Relaxed structures: Ni3Sn4 with Au on 3 of 9 Ni sites and Sb on 1 of 12 Sn sites

The cell and atoms relaxed within their starting symmetry. The learned potential PET-MAD chose the sites of any additives.

The crystal (Au3Ni6SbSn11), relaxed in r2SCAN:
21
Lattice="6.7805 -0.0294 0.0713 1.6356 7.2906 0.0313 2.6339 1.8668 8.3432" pbc="T T T"
Au 1.633 7.27 0.038
Sn 5.461 4.13 0.818
Ni 0.855 2.613 0.885
Sn 2.541 0.458 1.137
Sn 1.686 5.007 1.697
Ni 3.361 2.853 1.917
Sn 5.546 1.316 2.098
Au 4.224 5.479 2.838
Sn 8.052 2.309 3.589
Ni 5.093 8.098 3.729
Sn 6.773 5.944 3.954
Sn 4.293 3.197 4.465
Ni 5.961 1.043 4.73
Sn 2.994 6.848 4.842
Au 6.802 3.654 5.615
Sn 5.507 7.799 6.348
Ni 7.697 6.251 6.518
Sb 9.37 4.139 6.763
Sn 8.497 8.654 7.32
Ni 10.192 6.5 7.534
Sn 5.599 5.011 7.653
